Relaxed crystal structures

C3Sb5As (R-3m), relaxed in r2SCAN+rVV10:
{"group": "R-3m", "cell": {"a": 4.211, "c": 85.806}, "sites": [["C", "18f", 0.3334, 0, 0], ["Sb", "6c", 0, 0, 0.0419], ["Sb", "6c", 0, 0, 0.1064], ["Sb", "6c", 0, 0, 0.2452], ["Sb", "6c", 0, 0, 0.3934], ["Sb", "6c", 0, 0, 0.4725], ["As", "6c", 0, 0, 0.1548]]}

C3Sb5As (P-3), relaxed in r2SCAN+rVV10:
{"group": "P-3", "cell": {"a": 4.243, "c": 104.467}, "sites": [["Sb", "2d", "1/3", "2/3", 0.0115], ["Sb", "2c", 0, 0, 0.0263], ["As", "2d", "1/3", "2/3", 0.9533], ["Sb", "2d", "1/3", "2/3", 0.0592], ["Sb", "2c", 0, 0, 0.0811], ["Sb", "2d", "1/3", "2/3", 0.9041], ["Sb", "2d", "1/3", "2/3", 0.1186], ["Sb", "2c", 0, 0, 0.1334], ["As", "2d", "1/3", "2/3", 0.8462], ["Sb", "2d", "1/3", "2/3", 0.1663], ["Sb", "2c", 0, 0, 0.1882], ["Sb", "2d", "1/3", "2/3", 0.7969], ["Sb", "2d", "1/3", "2/3", 0.2257], ["Sb", "2c", 0, 0, 0.2405], ["As", "2d", "1/3", "2/3", 0.7391], ["Sb", "2d", "1/3", "2/3", 0.2734], ["Sb", "2c", 0, 0, 0.2954], ["Sb", "2d", "1/3", "2/3", 0.6898], ["Sb", "2d", "1/3", "2/3", 0.3329], ["Sb", "2c", 0, 0, 0.3477], ["As", "2d", "1/3", "2/3", 0.6319], ["Sb", "2d", "1/3", "2/3", 0.3806], ["Sb", "2c", 0, 0, 0.4028], ["Sb", "2d", "1/3", "2/3", 0.5824], ["C", "2c", 0, 0, 0.452], ["C", "2d", "1/3", "2/3", 0.4521], ["C", "2d", "1/3", "2/3", 0.5479], ["C", "6g", 0.3334, 0, 0.4521], ["C", "2c", 0, 0, 0.484], ["C", "2d", "1/3", "2/3", 0.484], ["C", "2d", "1/3", "2/3", 0.516], ["C", "6g", 0.6667, 0, 0.484]]}

C3Sb5As (Cmm2), relaxed in r2SCAN+rVV10:
{"group": "Cmm2", "cell": {"a": 6.675, "b": 6.572, "c": 17.861}, "sites": [["C", "4c", 0.25, 0.25, 0], ["C", "4c", 0.25, 0.25, 0.3424], ["C", "4c", 0.25, 0.25, 0.6848], ["Sb", "4d", 0.2197, 0, 0.079], ["Sb", "4d", 0.2196, 0, 0.4214], ["As", "4d", 0.1956, 0, 0.7508], ["Sb", "4e", 0, 0.279, 0.9215], ["Sb", "4e", 0, 0.2781, 0.2638], ["Sb", "4e", 0, 0.2824, 0.6052]]}

C3Sb5As (P-1), relaxed in r2SCAN+rVV10:
{"group": "P-1", "cell": {"a": 8.477, "b": 4.24, "c": 53.192, "alpha": 91.52, "beta": 91.42, "gamma": 120.01}, "sites": [["Sb", "2i", 0.1647, 0.6721, 0.0221], ["Sb", "2i", 0.6854, 0.6925, 0.0212], ["As", "2i", 0.0143, 0.0301, 0.0473], ["Sb", "2i", 0.518, 0.0346, 0.0497], ["Sb", "2i", 0.3524, 0.3827, 0.0911], ["Sb", "2i", 0.8784, 0.4084, 0.09], ["As", "2i", 0.2055, 0.7443, 0.1166], ["Sb", "2i", 0.7077, 0.7471, 0.1181], ["Sb", "2i", 0.0679, 0.1209, 0.1589], ["Sb", "2i", 0.5427, 0.096, 0.1599], ["As", "2i", 0.3955, 0.4573, 0.1854], ["Sb", "2i", 0.8975, 0.4599, 0.187], ["Sb", "2i", 0.2593, 0.8351, 0.2276], ["Sb", "2i", 0.7315, 0.8078, 0.2289], ["As", "2i", 0.5848, 0.1695, 0.2545], ["Sb", "2i", 0.0882, 0.1734, 0.2557], ["Sb", "2i", 0.4385, 0.5376, 0.2976], ["Sb", "2i", 0.9327, 0.5321, 0.2984], ["Sb", "2i", 0.279, 0.8877, 0.3264], ["Sb", "2i", 0.7771, 0.8862, 0.3276], ["Sb", "2i", 0.1257, 0.2496, 0.372], ["Sb", "2i", 0.6259, 0.25, 0.3723], ["Sb", "2i", 0.4677, 0.6014, 0.4013], ["Sb", "2i", 0.9693, 0.6029, 0.4013], ["C", "2i", -0.01, -0.0208, 0.4685], ["C", "2i", 0.49, -0.0208, 0.4685], ["C", "2i", 0.1567, 0.6459, 0.4685], ["C", "2i", 0.6567, 0.6459, 0.4685], ["C", "2i", 0.3233, 0.3125, 0.4685], ["C", "2i", 0.8233, 0.3125, 0.4685], ["C", "2i", 0.1567, -0.0208, 0.4685], ["C", "2i", 0.6567, -0.0208, 0.4685], ["C", "2i", -0.01, 0.3125, 0.4685], ["C", "2i", 0.49, 0.3125, 0.4685], ["C", "2i", 0.3233, 0.6459, 0.4685], ["C", "2i", 0.8233, 0.6459, 0.4685]]}

C3Sb5As (P-1), relaxed in r2SCAN+rVV10:
{"group": "P-1", "cell": {"a": 4.224, "b": 4.897, "c": 82.63, "alpha": 90.29, "beta": 90.54, "gamma": 90}, "sites": [["Sb", "2i", 0.2544, 0.9292, 0.0209], ["Sb", "2i", 0.7541, 0.5313, 0.0199], ["As", "2i", 0.2602, 0.0368, 0.0524], ["Sb", "2i", 0.7605, 0.3938, 0.0537], ["Sb", "2i", 0.7672, 0.9679, 0.0929], ["Sb", "2i", 0.2669, 0.5699, 0.0915], ["As", "2i", 0.773, 0.076, 0.1243], ["Sb", "2i", 0.2731, 0.4331, 0.1253], ["Sb", "2i", 0.2819, 1.0041, 0.1646], ["Sb", "2i", 0.7817, 0.606, 0.1634], ["As", "2i", 0.2878, 0.112, 0.1961], ["Sb", "2i", 0.788, 0.469, 0.1971], ["Sb", "2i", 0.7946, 1.0394, 0.2362], ["Sb", "2i", 0.2944, 0.6412, 0.2353], ["As", "2i", 0.8004, 0.1463, 0.2677], ["Sb", "2i", 0.3007, 0.5026, 0.2691], ["Sb", "2i", 0.3084, 1.0867, 0.3071], ["Sb", "2i", 0.8085, 0.6878, 0.3077], ["Sb", "2i", 0.3147, 0.1911, 0.3412], ["Sb", "2i", 0.8148, 0.5896, 0.3418], ["Sb", "2i", 0.8221, 1.0832, 0.3814], ["Sb", "2i", 0.3223, 0.684, 0.3827], ["Sb", "2i", 0.8284, 0.1878, 0.4154], ["Sb", "2i", 0.3286, 0.5883, 0.4167], ["C", "2i", 0.4961, -0.0032, 0.4596], ["C", "2i", 0.4962, 0.4968, 0.4597], ["C", "2i", 0.1626, -0.0032, 0.4596], ["C", "2i", 0.1625, 0.4968, 0.4597], ["C", "2i", 0.6625, 0.2468, 0.4597], ["C", "2i", 0.6626, 0.7469, 0.4597], ["C", "2i", -0.0038, 0.2468, 0.4597], ["C", "2i", -0.004, 0.7468, 0.4597], ["C", "2i", 0.1668, 0, 0.5], ["C", "2i", 0.1668, 0.5, 0.5], ["C", "2i", 0.3332, 0.25, 0.5], ["C", "2i", 0.3332, 0.75, 0.5]]}

C3Sb5As (P-3), relaxed in r2SCAN+rVV10:
{"group": "P-3", "cell": {"a": 4.243, "c": 104.349}, "sites": [["Sb", "2d", "1/3", "2/3", 0.0114], ["Sb", "2c", 0, 0, 0.0263], ["As", "2d", "1/3", "2/3", 0.9533], ["Sb", "2d", "1/3", "2/3", 0.0592], ["Sb", "2c", 0, 0, 0.0812], ["Sb", "2d", "1/3", "2/3", 0.904], ["Sb", "2d", "1/3", "2/3", 0.1187], ["Sb", "2c", 0, 0, 0.1335], ["As", "2d", "1/3", "2/3", 0.8461], ["Sb", "2d", "1/3", "2/3", 0.1664], ["Sb", "2c", 0, 0, 0.1883], ["Sb", "2d", "1/3", "2/3", 0.7969], ["Sb", "2d", "1/3", "2/3", 0.2258], ["Sb", "2c", 0, 0, 0.2406], ["As", "2d", "1/3", "2/3", 0.739], ["Sb", "2d", "1/3", "2/3", 0.2735], ["Sb", "2c", 0, 0, 0.2955], ["Sb", "2d", "1/3", "2/3", 0.6897], ["Sb", "2d", "1/3", "2/3", 0.333], ["Sb", "2c", 0, 0, 0.3478], ["As", "2d", "1/3", "2/3", 0.6317], ["Sb", "2d", "1/3", "2/3", 0.3807], ["Sb", "2c", 0, 0, 0.403], ["Sb", "2d", "1/3", "2/3", 0.5822], ["C", "6g", 0.3333, 0, 0.452], ["C", "6g", 0.6666, -0.0001, 0.452], ["C", "2c", 0, 0, 0.484], ["C", "2d", "1/3", "2/3", 0.484], ["C", "2d", "1/3", "2/3", 0.516], ["C", "6g", 0.6667, 0, 0.484]]}

C3Sb5As (C2/m), relaxed in r2SCAN+rVV10:
{"group": "C2/m", "cell": {"a": 7.347, "b": 4.241, "c": 78.789, "beta": 91.77}, "sites": [["C", "4g", 0, 0.1666, 0], ["C", "8j", 0.0147, 0.3333, 0.0427], ["C", "8j", 0.1519, 0.1667, 0.9573], ["C", "8j", 0.1667, 0.3334, 0], ["C", "8j", 0.1814, 0.1666, 0.0427], ["Sb", "4i", 0.046, 0, 0.137], ["Sb", "4i", 0.067, 0, 0.2004], ["Sb", "4i", 0.1146, 0, 0.3434], ["Sb", "4i", 0.1388, 0, 0.4161], ["Sb", "4i", 0.1617, 0, 0.4851], ["Sb", "4i", 0.1881, 0, 0.5642], ["Sb", "4i", 0.2351, 0, 0.7056], ["Sb", "4i", 0.2561, 0, 0.7691], ["Sb", "4i", 0.3037, 0, 0.9121], ["Sb", "4i", 0.3695, 0, 0.1076], ["Sb", "4i", 0.3939, 0, 0.1808], ["Sb", "4i", 0.417, 0, 0.2505], ["Sb", "4i", 0.4414, 0, 0.3237], ["Sb", "4i", 0.4624, 0, 0.3871], ["Sb", "4i", 0.4885, 0, 0.4655], ["As", "4i", 0.0928, 0, 0.2778], ["As", "4i", 0.2097, 0, 0.6295], ["As", "4i", 0.2819, 0, 0.8464]]}
